Relaxed structures from a DFT study of these cases:
- tricarbonyl(trimethylenemethane)ruthenium adsorbed on a full inhibitor layer of aniline (bound by aniline → C6H6N* + ½ H2; 2.0 per nm²) on bare W(110)
- the reaction Ru(tmm)(CO)3 → C7H5O3Ru* + H* (by C-H scission; Ru(tmm)(CO)3 = tricarbonyl(trimethylenemethane)ruthenium) at a full inhibitor layer of aniline (bound by aniline → C6H6N* + ½ H2; 2.0 per nm²) on bare W(110)
- tricarbonyl(trimethylenemethane)ruthenium adsorbed on a full inhibitor layer of aniline (bound by aniline → C6H6N* + ½ H2; 2.0 per nm²), less one molecule per cell, on bare W(110)
- the reaction Ru(tmm)(CO)3 → C7H5O3Ru* + H* (by C-H scission; Ru(tmm)(CO)3 = tricarbonyl(trimethylenemethane)ruthenium) at a full inhibitor layer of aniline (bound by aniline → C6H6N* + ½ H2; 2.0 per nm²), less one molecule per cell, on bare W(110)

They can include metastable forms and reference structures, such as a clean host or a free molecule. Learned potentials proposed many of the starting structures, and made any amorphous part.

A slab (C25H24N3O3RuW84), relaxed in r2SCAN+rVV10 with the first 42 atoms held:
140
Lattice="12.9382 0 0 -5.9863 11.47 0 0 0 27.5" pbc="T T F"
W 3.862 0.273 6
W 11.586 0.819 6
W 6.373 1.365 6
W 1.159 1.912 6
W 8.883 2.458 6
W 3.669 3.004 6
W -1.545 3.55 6
W 6.179 4.096 6
W 0.965 4.643 6
W 8.69 5.189 6
W 3.476 5.735 6
W -1.738 6.281 6
W 5.986 6.827 6
W 0.772 7.374 6
W 8.497 7.92 6
W 3.283 8.466 6
W -1.931 9.012 6
W 5.793 9.558 6
W 0.579 10.104 6
W -4.635 10.651 6
W 3.09 11.197 6
W 0 0 8.235
W 7.724 0.546 8.235
W 2.51 1.092 8.235
W 10.235 1.639 8.235
W 5.021 2.185 8.235
W -0.193 2.731 8.235
W 7.531 3.277 8.235
W 2.317 3.823 8.235
W 10.042 4.37 8.235
W 4.828 4.916 8.235
W -0.386 5.462 8.235
W 7.338 6.008 8.235
W 2.124 6.554 8.235
W -3.09 7.101 8.235
W 4.635 7.647 8.235
W -0.579 8.193 8.235
W 7.145 8.739 8.235
W 1.931 9.285 8.235
W -3.283 9.832 8.235
W 4.441 10.378 8.235
W -0.772 10.924 8.235
W 0.94 4.632 10.442
W -1.714 6.281 10.447
W 8.481 7.949 10.445
W 3.318 8.483 10.445
W 3.827 0.27 10.475
W 11.586 0.832 10.479
W 6.368 1.333 10.462
W 1.165 1.91 10.501
W 8.86 2.469 10.455
W 3.686 3.011 10.498
W -1.567 3.545 10.473
W 6.182 4.082 10.459
W 8.692 5.212 10.452
W 3.479 5.723 10.471
W 5.971 6.812 10.476
W 0.78 7.392 10.47
W -1.944 9.011 10.51
W 5.795 9.584 10.486
W 0.58 10.092 10.494
W -4.638 10.664 10.474
W 3.088 11.207 10.5
W 7.495 3.265 12.536
W 5.031 2.172 12.647
W -0.424 5.45 12.628
W 7.362 5.976 12.634
W 2.169 6.55 12.555
W -3.082 7.017 12.587
W 4.673 7.642 12.639
W 7.152 8.721 12.593
W 0.031 0.026 12.745
W 7.68 0.49 12.734
W 2.548 1.049 12.689
W 10.16 1.641 12.694
W -0.186 2.753 12.741
W 2.225 3.916 12.71
W 10.08 4.379 12.703
W 2.056 9.286 12.675
W 4.486 10.366 12.688
W -0.796 10.922 12.652
W 4.958 4.91 12.816
W -0.485 8.118 12.752
W -3.283 9.853 12.815
C 0.676 10.537 14.143
O 0.788 9.091 14.244
N 3.76 1.864 14.343
N 10 3.092 14.411
N -0.615 6.765 14.429
C 8.597 7.097 14.464
C 3.757 3.272 14.602
C 2.572 5.427 14.568
C 3.947 6.063 14.587
C -1.887 7.364 14.644
C -4.479 8.581 14.589
C 11.006 2.147 14.699
C -3.034 6.485 14.7
C 10.526 0.777 14.789
C 2.493 3.964 14.814
H 7.748 6.483 14.825
C 5.537 11.178 14.758
C 0.382 1.422 14.883
C -0.543 2.541 14.891
H 3.98 7.127 14.884
C -2.035 8.783 14.934
C 12.908 0.055 14.967
H 9.163 2.943 14.962
C 5.006 3.89 14.975
H 7.495 8.915 14.999
C -3.33 9.364 15.019
H 4.15 1.294 15.088
C 5.073 5.292 15.072
H 1.805 5.974 15.123
H 0.085 7.043 15.112
H 5.24 10.197 15.137
H 1.396 1.614 15.213
H 10.009 5.509 15.161
H 9.596 0.593 15.31
H 5.827 3.278 15.315
H -1.203 9.327 15.361
H -0.329 3.409 15.507
H 5.916 5.78 15.538
H -5.351 10.828 15.451
H 1.812 3.591 15.574
H -3.452 10.253 15.626
H 2.89 9.346 15.926
C 7.427 1.588 16.107
Ru 0.823 11.306 16.225
O 7.779 2.682 16.31
H 0.682 8.448 16.515
C 2.727 10.141 16.647
C 5.039 0.238 16.684
H 3.59 10.737 16.916
O 4.012 0.386 17.207
C 0.538 9.27 17.202
C 1.686 10.006 17.612
H -0.312 9.209 17.871
C 1.408 11.181 18.376
H 8.21 0.379 18.627
H 0.568 11.178 19.059

A slab (C25H24N3O3RuW84), relaxed in r2SCAN+rVV10 with the first 42 atoms held:
140
Lattice="12.9382 0 0 -5.9863 11.47 0 0 0 27.5" pbc="T T F"
W 3.862 0.273 6
W 11.586 0.819 6
W 6.373 1.365 6
W 1.159 1.912 6
W 8.883 2.458 6
W 3.669 3.004 6
W -1.545 3.55 6
W 6.179 4.096 6
W 0.965 4.643 6
W 8.69 5.189 6
W 3.476 5.735 6
W -1.738 6.281 6
W 5.986 6.827 6
W 0.772 7.374 6
W 8.497 7.92 6
W 3.283 8.466 6
W -1.931 9.012 6
W 5.793 9.558 6
W 0.579 10.104 6
W -4.635 10.651 6
W 3.09 11.197 6
W 0 0 8.235
W 7.724 0.546 8.235
W 2.51 1.092 8.235
W 10.235 1.639 8.235
W 5.021 2.185 8.235
W -0.193 2.731 8.235
W 7.531 3.277 8.235
W 2.317 3.823 8.235
W 10.042 4.37 8.235
W 4.828 4.916 8.235
W -0.386 5.462 8.235
W 7.338 6.008 8.235
W 2.124 6.554 8.235
W -3.09 7.101 8.235
W 4.635 7.647 8.235
W -0.579 8.193 8.235
W 7.145 8.739 8.235
W 1.931 9.285 8.235
W -3.283 9.832 8.235
W 4.441 10.378 8.235
W -0.772 10.924 8.235
W 8.695 5.204 10.441
W -1.704 6.27 10.44
W 5.978 6.834 10.436
W 8.485 7.953 10.424
W 3.867 0.266 10.513
W 11.586 0.831 10.466
W 6.367 1.362 10.502
W 1.171 1.902 10.488
W 8.866 2.464 10.459
W 3.661 2.993 10.512
W -1.553 3.537 10.475
W 6.158 4.078 10.451
W 0.96 4.635 10.467
W 3.463 5.726 10.46
W 0.786 7.381 10.476
W 3.283 8.467 10.466
W -1.933 9.006 10.476
W 5.777 9.578 10.48
W 0.59 10.109 10.473
W -4.637 10.655 10.465
W 3.086 11.201 10.484
W 7.534 3.421 12.594
W 4.937 5.033 12.608
W -0.382 5.428 12.648
W 7.377 6.036 12.575
W -3.085 6.991 12.577
W -0.561 8.14 12.648
W 7.146 8.737 12.577
W 12.925 0.006 12.739
W 2.491 0.944 12.691
W 10.187 1.654 12.679
W -0.134 2.737 12.725
W 2.415 3.792 12.732
W 10.109 4.367 12.693
W 2.173 6.561 12.679
W 4.66 7.704 12.694
W 1.938 9.305 12.679
W 4.474 10.394 12.656
W -0.817 10.833 12.716
W 7.64 0.601 12.751
W -3.304 9.735 12.777
W 5.012 2.221 12.934
C 4.176 0.625 14.18
C 6.753 2.295 14.238
C 1.141 10.608 14.302
N 9.969 3.084 14.399
N 3.613 3.18 14.393
N -0.605 6.847 14.379
C 8.586 7.043 14.467
C -1.904 7.377 14.597
C 8.426 8.528 14.576
C 10.934 2.135 14.724
C 3.685 4.56 14.661
C -3.021 6.464 14.689
C 5.492 11.176 14.741
O 2.993 0.735 14.763
C 10.465 0.763 14.806
O 7.39 3.302 14.767
C 4.953 5.188 14.85
C 2.425 5.289 14.78
O 1.689 9.567 14.817
C -0.619 2.539 14.914
H 9.066 2.957 14.867
H 7.771 6.413 14.865
C 2.473 6.72 14.913
C -2.081 8.783 14.927
C 12.865 0.079 14.968
C 0.301 1.455 14.991
C 4.961 6.629 14.965
C 3.772 7.374 14.956
H 7.459 8.864 14.984
C -3.378 9.327 15.013
Ru 6.039 0.624 15.062
H 3.215 2.564 15.106
H 0.085 7.143 15.061
H 5.219 10.194 15.138
H 5.775 4.599 15.238
H 1.57 4.761 15.193
H 10.051 5.499 15.168
H 9.525 0.563 15.304
H 5.861 7.108 15.329
H 3.775 8.393 15.317
H -1.244 9.34 15.33
H 1.293 1.668 15.352
H -5.384 10.847 15.433
H -0.427 3.433 15.499
H 1.706 7.228 15.482
H -3.513 10.282 15.501
C 7.446 0.81 16.796
C 5.241 1.778 16.82
H 4.169 1.672 16.94
H 7.909 1.789 16.85
H 5.65 2.781 16.853
C -0.484 10.865 16.906
H 2.107 11.418 16.906
H 0.139 9.984 17.017
H -1.55 10.739 17.05
C 6.074 0.674 17.158

A slab (C18H18N3W84), relaxed in r2SCAN+rVV10 with the first 42 atoms held:
123
Lattice="12.9382 0 0 -5.9863 11.47 0 0 0 22.5" pbc="T T F"
W 3.862 0.273 6
W 11.586 0.819 6
W 6.373 1.365 6
W 1.159 1.912 6
W 8.883 2.458 6
W 3.669 3.004 6
W -1.545 3.55 6
W 6.179 4.096 6
W 0.965 4.643 6
W 8.69 5.189 6
W 3.476 5.735 6
W -1.738 6.281 6
W 5.986 6.827 6
W 0.772 7.374 6
W 8.497 7.92 6
W 3.283 8.466 6
W -1.931 9.012 6
W 5.793 9.558 6
W 0.579 10.104 6
W -4.635 10.651 6
W 3.09 11.197 6
W 0 0 8.235
W 7.724 0.546 8.235
W 2.51 1.092 8.235
W 10.235 1.639 8.235
W 5.021 2.185 8.235
W -0.193 2.731 8.235
W 7.531 3.277 8.235
W 2.317 3.823 8.235
W 10.042 4.37 8.235
W 4.828 4.916 8.235
W -0.386 5.462 8.235
W 7.338 6.008 8.235
W 2.124 6.554 8.235
W -3.09 7.101 8.235
W 4.635 7.647 8.235
W -0.579 8.193 8.235
W 7.145 8.739 8.235
W 1.931 9.285 8.235
W -3.283 9.832 8.235
W 4.441 10.378 8.235
W -0.772 10.924 8.235
W 6.383 1.336 10.445
W 8.865 2.477 10.442
W 8.487 7.957 10.446
W 3.855 0.264 10.504
W 11.584 0.834 10.474
W 1.167 1.897 10.481
W 3.691 2.999 10.469
W -1.561 3.551 10.473
W 6.182 4.083 10.464
W 0.964 4.638 10.486
W 8.693 5.218 10.457
W 3.485 5.727 10.464
W -1.706 6.278 10.457
W 5.978 6.832 10.466
W 0.782 7.366 10.482
W 3.288 8.464 10.49
W -1.947 9.002 10.493
W 5.787 9.583 10.491
W 0.575 10.085 10.475
W -4.642 10.665 10.478
W 3.1 11.208 10.47
W 7.488 3.276 12.545
W 7.681 0.528 12.617
W 2.32 3.834 12.634
W 7.38 5.983 12.613
W -3.103 7.018 12.612
W 7.144 8.735 12.592
W 1.956 9.313 12.605
W -0.757 10.909 12.637
W 2.539 1.108 12.655
W 10.153 1.661 12.68
W 5.034 2.144 12.693
W -0.205 2.746 12.731
W 10.073 4.386 12.694
W 4.92 4.921 12.686
W -0.426 5.466 12.651
W 4.66 7.661 12.689
W -0.509 8.169 12.692
W 4.449 10.387 12.699
W -0.001 0.035 12.761
W 2.172 6.536 12.763
W -3.287 9.889 12.803
N 3.579 2.582 14.302
N 9.916 3.111 14.427
N -0.612 6.913 14.415
C 3.586 4.026 14.539
C 8.608 7.16 14.511
C -1.892 7.492 14.619
C -4.48 8.645 14.584
C 10.903 2.15 14.719
C 2.333 4.778 14.745
C 5.464 11.188 14.748
C 10.432 0.775 14.799
C -3.014 6.594 14.754
C 3.674 6.886 14.8
C 0.291 1.457 14.905
C -0.644 2.559 14.899
H 9.038 2.904 14.899
C 4.839 4.665 14.876
C 4.891 6.095 14.867
C 2.385 6.223 14.942
H 7.773 6.54 14.883
C -2.041 8.923 14.906
C 12.841 0.078 14.966
H 7.482 8.985 14.963
C -3.353 9.463 15.016
H 3.394 2.043 15.149
H 0.092 7.174 15.095
H 5.185 10.21 15.149
H 1.484 4.269 15.19
H -2.872 5.624 15.216
H 3.715 7.888 15.217
H 9.505 0.571 15.327
H 1.29 1.677 15.264
H 5.643 4.083 15.303
H 5.768 6.564 15.293
H -1.211 9.461 15.355
H -0.45 3.423 15.529
H -5.431 10.864 15.487
H -3.506 10.355 15.608
H 1.7 6.648 15.668

A slab (C25H24N3O3RuW84), relaxed in r2SCAN+rVV10 with the first 42 atoms held:
140
Lattice="12.9382 0 0 -5.9863 11.47 0 0 0 27.5" pbc="T T F"
W 3.862 0.273 6
W 11.586 0.819 6
W 6.373 1.365 6
W 1.159 1.912 6
W 8.883 2.458 6
W 3.669 3.004 6
W -1.545 3.55 6
W 6.179 4.096 6
W 0.965 4.643 6
W 8.69 5.189 6
W 3.476 5.735 6
W -1.738 6.281 6
W 5.986 6.827 6
W 0.772 7.374 6
W 8.497 7.92 6
W 3.283 8.466 6
W -1.931 9.012 6
W 5.793 9.558 6
W 0.579 10.104 6
W -4.635 10.651 6
W 3.09 11.197 6
W 0 0 8.235
W 7.724 0.546 8.235
W 2.51 1.092 8.235
W 10.235 1.639 8.235
W 5.021 2.185 8.235
W -0.193 2.731 8.235
W 7.531 3.277 8.235
W 2.317 3.823 8.235
W 10.042 4.37 8.235
W 4.828 4.916 8.235
W -0.386 5.462 8.235
W 7.338 6.008 8.235
W 2.124 6.554 8.235
W -3.09 7.101 8.235
W 4.635 7.647 8.235
W -0.579 8.193 8.235
W 7.145 8.739 8.235
W 1.931 9.285 8.235
W -3.283 9.832 8.235
W 4.441 10.378 8.235
W -0.772 10.924 8.235
W 3.664 3.018 10.445
W 8.69 5.211 10.449
W 3.477 5.734 10.447
W 5.984 6.834 10.446
W 8.493 7.955 10.438
W 3.836 0.282 10.469
W 11.585 0.83 10.483
W 6.366 1.346 10.464
W 1.16 1.903 10.468
W 8.862 2.449 10.476
W -1.575 3.537 10.479
W 6.17 4.084 10.451
W 0.949 4.641 10.462
W -1.707 6.275 10.457
W 0.786 7.377 10.503
W 3.3 8.471 10.466
W -1.937 9.011 10.513
W 5.791 9.583 10.484
W 0.582 10.101 10.515
W -4.635 10.659 10.466
W 3.093 11.204 10.506
W 2.554 1.089 12.61
W 7.517 3.366 12.571
W 2.351 3.808 12.628
W 4.914 4.979 12.636
W -0.412 5.44 12.646
W 7.378 5.995 12.598
W -3.08 7.009 12.58
W 7.159 8.724 12.588
W 0.045 0.012 12.724
W 10.181 1.634 12.731
W 5.038 2.196 12.696
W -0.179 2.743 12.711
W 10.073 4.355 12.736
W 2.186 6.503 12.696
W 4.677 7.672 12.671
W 2.036 9.301 12.656
W 4.467 10.382 12.69
W -0.826 10.914 12.673
W -0.508 8.103 12.773
W -3.282 9.864 12.807
W 7.649 0.528 12.889
C 6.534 2.177 14.187
C 0.584 10.364 14.176
N 3.492 2.745 14.263
O 0.779 8.972 14.265
H 7.237 3.123 14.402
N -0.671 6.727 14.439
C 8.551 7.106 14.443
N 10.1 3.061 14.456
C 3.559 4.17 14.515
H 8.307 0.642 14.562
C 8.428 8.592 14.593
C 11.162 2.156 14.673
C 2.306 4.92 14.71
C -3.09 6.464 14.681
C -1.935 7.33 14.651
C 10.706 0.779 14.797
C 4.824 4.804 14.81
C 4.856 6.244 14.801
H 7.707 6.491 14.812
C 3.635 7.016 14.777
C 5.709 11.183 14.779
C 0.514 1.456 14.853
C -0.403 2.58 14.88
C 2.361 6.35 14.905
C 0.127 0.085 14.959
H 9.282 2.821 15.005
C -2.065 8.738 14.975
H 7.481 8.935 15.034
C -3.342 9.347 15.032
H 4.535 0.584 15.147
H 3.262 2.217 15.105
H 1.448 4.407 15.129
H 0.023 7.023 15.115
H 1.524 1.66 15.187
H 9.928 5.495 15.167
H 5.726 6.712 15.245
H 3.668 8.018 15.186
H 5.419 10.215 15.183
H 5.6 4.251 15.32
H 9.837 0.635 15.428
H -1.224 9.265 15.407
H -5.161 10.866 15.4
H -0.211 3.418 15.544
C 6.259 1.818 15.604
H 1.648 6.822 15.567
H -3.447 10.229 15.651
C 5.214 0.928 15.92
Ru 1.248 11.359 15.887
C 2.773 10.375 16.339
H 8.047 2.71 16.477
C 7.202 2.053 16.656
O 3.622 9.704 16.756
H 4.869 0.867 16.946
C 0.437 10.417 17.268
H 6.845 2.05 17.679
O -0.041 9.791 18.113

A slab (C25H24N3O3RuW84), relaxed in r2SCAN+rVV10 with the first 42 atoms held:
140
Lattice="12.9382 0 0 -5.9863 11.47 0 0 0 27.5" pbc="T T F"
W 3.862 0.273 6
W 11.586 0.819 6
W 6.373 1.365 6
W 1.159 1.912 6
W 8.883 2.458 6
W 3.669 3.004 6
W -1.545 3.55 6
W 6.179 4.096 6
W 0.965 4.643 6
W 8.69 5.189 6
W 3.476 5.735 6
W -1.738 6.281 6
W 5.986 6.827 6
W 0.772 7.374 6
W 8.497 7.92 6
W 3.283 8.466 6
W -1.931 9.012 6
W 5.793 9.558 6
W 0.579 10.104 6
W -4.635 10.651 6
W 3.09 11.197 6
W 0 0 8.235
W 7.724 0.546 8.235
W 2.51 1.092 8.235
W 10.235 1.639 8.235
W 5.021 2.185 8.235
W -0.193 2.731 8.235
W 7.531 3.277 8.235
W 2.317 3.823 8.235
W 10.042 4.37 8.235
W 4.828 4.916 8.235
W -0.386 5.462 8.235
W 7.338 6.008 8.235
W 2.124 6.554 8.235
W -3.09 7.101 8.235
W 4.635 7.647 8.235
W -0.579 8.193 8.235
W 7.145 8.739 8.235
W 1.931 9.285 8.235
W -3.283 9.832 8.235
W 4.441 10.378 8.235
W -0.772 10.924 8.235
W 8.691 5.199 10.448
W -1.704 6.272 10.443
W 5.978 6.837 10.43
W 8.485 7.955 10.424
W 3.866 0.269 10.511
W 11.584 0.833 10.469
W 6.369 1.358 10.503
W 1.168 1.905 10.49
W 8.864 2.465 10.469
W 3.66 2.992 10.511
W -1.553 3.539 10.477
W 6.154 4.081 10.452
W 0.959 4.636 10.471
W 3.465 5.723 10.458
W 0.791 7.379 10.477
W 3.288 8.464 10.46
W -1.931 9.009 10.471
W 5.78 9.583 10.476
W 0.593 10.107 10.469
W -4.637 10.659 10.466
W 3.087 11.199 10.48
W 7.498 3.397 12.6
W 4.927 5.027 12.614
W 7.357 6.07 12.581
W -3.065 7.024 12.572
W -0.555 8.142 12.647
W 7.153 8.745 12.578
W 12.921 0.017 12.742
W 2.484 0.948 12.694
W 10.179 1.647 12.688
W -0.144 2.746 12.722
W 2.412 3.79 12.735
W 10.135 4.367 12.711
W -0.384 5.442 12.653
W 2.179 6.557 12.689
W 4.674 7.7 12.678
W 1.953 9.3 12.669
W 4.473 10.39 12.652
W -0.815 10.824 12.704
W 7.648 0.58 12.761
W -3.298 9.75 12.774
W 4.992 2.213 12.913
H 8.425 4.766 13.472
C 4.179 0.62 14.202
C 6.775 2.206 14.215
C 1.11 10.533 14.296
N 9.978 3.086 14.407
N 3.61 3.158 14.398
N -0.603 6.874 14.389
C 8.588 7.08 14.471
C -1.902 7.41 14.598
C 8.424 8.56 14.583
C 10.941 2.142 14.736
C 3.676 4.535 14.667
C -3.019 6.502 14.693
O 2.99 0.733 14.763
C 10.456 0.78 14.826
O 7.368 3.227 14.752
C 2.411 5.254 14.785
O 1.647 9.477 14.792
C 5.473 11.187 14.753
C -0.612 2.543 14.911
H 9.075 2.946 14.878
C 4.94 5.167 14.851
H 7.774 6.456 14.88
C 4.944 6.61 14.927
C 2.449 6.683 14.92
C 3.74 7.345 14.916
C -2.083 8.815 14.928
C 12.85 0.079 14.972
Ru 6.05 0.559 15.042
C 0.301 1.45 14.985
H 7.459 8.892 14.997
C -3.379 9.354 15.018
H 3.214 2.542 15.111
H 0.086 7.186 15.065
H 5.195 10.202 15.139
H 1.56 4.72 15.197
H -2.886 5.539 15.178
H 9.509 0.619 15.342
H 1.295 1.656 15.346
H 5.761 4.583 15.25
H 5.832 7.1 15.304
H 3.739 8.367 15.271
H -1.25 9.381 15.325
H -5.401 10.845 15.436
H -0.414 3.432 15.502
H 1.692 7.187 15.505
H -3.512 10.311 15.503
C 7.489 0.529 16.657
C 5.449 1.796 16.824
H 6.001 2.728 16.832
H 1.994 11.027 16.794
C -0.62 10.877 16.934
H 4.376 1.84 16.98
H -0.111 9.922 17.016
C 6.142 0.591 17.135
H -1.689 10.883 17.136

A slab (C25H24N3O3RuW84, net moment 0.9 μB), relaxed in r2SCAN+rVV10 with the first 42 atoms held:
140
Lattice="12.9382 0 0 -5.9863 11.47 0 0 0 27.5" pbc="T T F"
W 3.862 0.273 6
W 11.586 0.819 6
W 6.373 1.365 6
W 1.159 1.912 6
W 8.883 2.458 6
W 3.669 3.004 6
W -1.545 3.55 6
W 6.179 4.096 6
W 0.965 4.643 6
W 8.69 5.189 6
W 3.476 5.735 6
W -1.738 6.281 6
W 5.986 6.827 6
W 0.772 7.374 6
W 8.497 7.92 6
W 3.283 8.466 6
W -1.931 9.012 6
W 5.793 9.558 6
W 0.579 10.104 6
W -4.635 10.651 6
W 3.09 11.197 6
W 0 0 8.235
W 7.724 0.546 8.235
W 2.51 1.092 8.235
W 10.235 1.639 8.235
W 5.021 2.185 8.235
W -0.193 2.731 8.235
W 7.531 3.277 8.235
W 2.317 3.823 8.235
W 10.042 4.37 8.235
W 4.828 4.916 8.235
W -0.386 5.462 8.235
W 7.338 6.008 8.235
W 2.124 6.554 8.235
W -3.09 7.101 8.235
W 4.635 7.647 8.235
W -0.579 8.193 8.235
W 7.145 8.739 8.235
W 1.931 9.285 8.235
W -3.283 9.832 8.235
W 4.441 10.378 8.235
W -0.772 10.924 8.235
W 8.69 5.198 10.448
W -1.703 6.272 10.441
W 5.977 6.837 10.43
W 8.485 7.954 10.423
W 3.867 0.267 10.511
W 11.583 0.833 10.467
W 6.369 1.359 10.503
W 1.168 1.905 10.489
W 8.863 2.465 10.467
W 3.662 2.992 10.513
W -1.553 3.539 10.476
W 6.155 4.08 10.455
W 0.961 4.637 10.47
W 3.466 5.723 10.459
W 0.791 7.379 10.477
W 3.286 8.465 10.463
W -1.929 9.009 10.472
W 5.779 9.583 10.476
W 0.592 10.107 10.47
W -4.637 10.657 10.465
W 3.085 11.2 10.481
W 7.503 3.392 12.603
W 4.928 5.029 12.617
W 7.359 6.068 12.581
W -3.062 7.024 12.571
W -0.555 8.14 12.648
W 7.153 8.744 12.578
W 12.924 0.013 12.739
W 2.484 0.945 12.688
W 10.181 1.647 12.686
W -0.146 2.743 12.72
W 2.417 3.787 12.734
W 10.136 4.366 12.707
W -0.382 5.442 12.653
W 2.177 6.558 12.688
W 4.673 7.7 12.678
W 1.948 9.303 12.67
W 4.475 10.393 12.654
W -0.816 10.826 12.711
W 7.641 0.587 12.752
W -3.301 9.745 12.776
W 4.995 2.209 12.934
H 8.429 4.765 13.471
C 4.172 0.617 14.177
C 6.752 2.232 14.239
C 1.112 10.554 14.29
N 9.986 3.085 14.404
N 3.604 3.155 14.403
N -0.603 6.873 14.391
C 8.587 7.08 14.468
C -1.901 7.41 14.597
C 8.421 8.559 14.584
C 10.949 2.137 14.728
C 3.67 4.533 14.67
C -3.019 6.502 14.692
C 5.488 11.178 14.742
O 2.991 0.723 14.763
C 10.469 0.771 14.814
O 7.373 3.235 14.777
C 2.407 5.256 14.787
O 1.667 9.515 14.806
C -0.605 2.54 14.913
H 9.083 2.953 14.872
C 4.936 5.164 14.852
H 7.773 6.453 14.874
C 4.944 6.607 14.924
C 2.449 6.686 14.919
C 3.742 7.346 14.916
C -2.082 8.816 14.925
C 12.864 0.077 14.967
C 0.309 1.449 14.986
H 7.459 8.89 15.005
C -3.379 9.353 15.016
Ru 6.048 0.575 15.07
H 3.199 2.538 15.11
H 0.086 7.185 15.066
H 5.213 10.196 15.137
H 1.553 4.725 15.194
H -2.887 5.538 15.173
H 9.527 0.588 15.319
H 1.303 1.656 15.346
H 5.757 4.581 15.252
H 5.835 7.095 15.297
H 3.743 8.368 15.268
H -1.248 9.378 15.326
H -5.387 10.844 15.432
H -0.411 3.428 15.506
H 1.692 7.193 15.501
H -3.513 10.311 15.498
C 7.391 0.601 16.715
C 5.319 1.793 16.842
H 5.822 2.75 16.872
H 4.24 1.784 16.952
C -0.621 10.855 16.957
H 2.142 11.314 16.964
H -0.07 9.93 17.081
H -1.699 10.817 17.074
C 6.041 0.617 17.177

A slab (C19H18N2O3RuW84), relaxed in r2SCAN+rVV10 with the first 42 atoms held:
127
Lattice="12.9382 0 0 -5.9863 11.47 0 0 0 25" pbc="T T F"
W 3.862 0.273 6
W 11.586 0.819 6
W 6.373 1.365 6
W 1.159 1.912 6
W 8.883 2.458 6
W 3.669 3.004 6
W -1.545 3.55 6
W 6.179 4.096 6
W 0.965 4.643 6
W 8.69 5.189 6
W 3.476 5.735 6
W -1.738 6.281 6
W 5.986 6.827 6
W 0.772 7.374 6
W 8.497 7.92 6
W 3.283 8.466 6
W -1.931 9.012 6
W 5.793 9.558 6
W 0.579 10.104 6
W -4.635 10.651 6
W 3.09 11.197 6
W 0 0 8.235
W 7.724 0.546 8.235
W 2.51 1.092 8.235
W 10.235 1.639 8.235
W 5.021 2.185 8.235
W -0.193 2.731 8.235
W 7.531 3.277 8.235
W 2.317 3.823 8.235
W 10.042 4.37 8.235
W 4.828 4.916 8.235
W -0.386 5.462 8.235
W 7.338 6.008 8.235
W 2.124 6.554 8.235
W -3.09 7.101 8.235
W 4.635 7.647 8.235
W -0.579 8.193 8.235
W 7.145 8.739 8.235
W 1.931 9.285 8.235
W -3.283 9.832 8.235
W 4.441 10.378 8.235
W -0.772 10.924 8.235
W 8.863 2.477 10.442
W 8.69 5.205 10.449
W 3.871 0.287 10.511
W 11.579 0.827 10.47
W 6.353 1.333 10.473
W 1.168 1.899 10.473
W 3.683 3.014 10.489
W -1.561 3.555 10.482
W 6.169 4.068 10.467
W 0.949 4.639 10.472
W 3.474 5.724 10.468
W -1.734 6.282 10.472
W 5.991 6.839 10.48
W 0.793 7.351 10.454
W 8.503 7.938 10.463
W 3.289 8.456 10.478
W -1.915 9.029 10.456
W 5.788 9.573 10.491
W 0.584 10.093 10.481
W -4.656 10.641 10.459
W 3.096 11.205 10.467
W 7.713 0.561 12.585
W 2.491 1.073 12.584
W 7.462 3.251 12.556
W 2.337 3.824 12.649
W 7.404 5.987 12.57
W -3.092 7.055 12.638
W -0.53 8.141 12.603
W 1.913 9.304 12.615
W -3.299 9.862 12.634
W -0.005 0.01 12.731
W 10.156 1.64 12.69
W -0.191 2.722 12.714
W 10.046 4.381 12.686
W 4.929 4.937 12.686
W -0.422 5.447 12.715
W 2.144 6.552 12.735
W 4.659 7.665 12.677
W 7.183 8.688 12.749
W 4.49 10.374 12.668
W 5.044 2.082 12.86
W -0.818 10.857 12.884
N 3.458 2.815 14.286
C -1.031 7.033 14.33
C -4.065 8.85 14.312
N 9.999 3.12 14.417
C 1.066 10.723 14.373
H 7.641 0.207 14.605
C 3.519 4.231 14.553
C 11 2.163 14.689
H 1.659 9.847 14.75
C 5.539 11.184 14.731
C 5.11 0.658 14.828
C 10.52 0.786 14.792
C 4.8 4.839 14.848
C 2.272 4.983 14.751
O -0.704 5.908 14.836
C 4.853 6.284 14.784
C 3.618 7.057 14.802
O 7.721 8.573 14.825
Ru -2.112 8.654 14.795
C 0.364 1.436 14.911
C -0.549 2.558 14.888
C -0.025 0.064 14.957
H 5.802 1.519 14.986
H 9.154 2.955 14.957
C 2.34 6.403 14.952
H 3.115 2.273 15.08
H 1.394 4.481 15.141
H 5.265 10.202 15.124
C -0.221 10.85 15.087
H 5.744 6.752 15.192
H 3.672 8.067 15.194
H 1.366 1.639 15.269
H 9.633 0.614 15.394
H 4.191 0.749 15.4
H 5.546 4.287 15.402
H -5.335 10.807 15.383
H -0.352 3.432 15.501
H 1.538 6.886 15.494
C -0.724 9.885 16.03
C -2.679 7.864 16.412
H 0.028 9.203 16.421
H -1.332 10.318 16.819
O -3.043 7.35 17.373
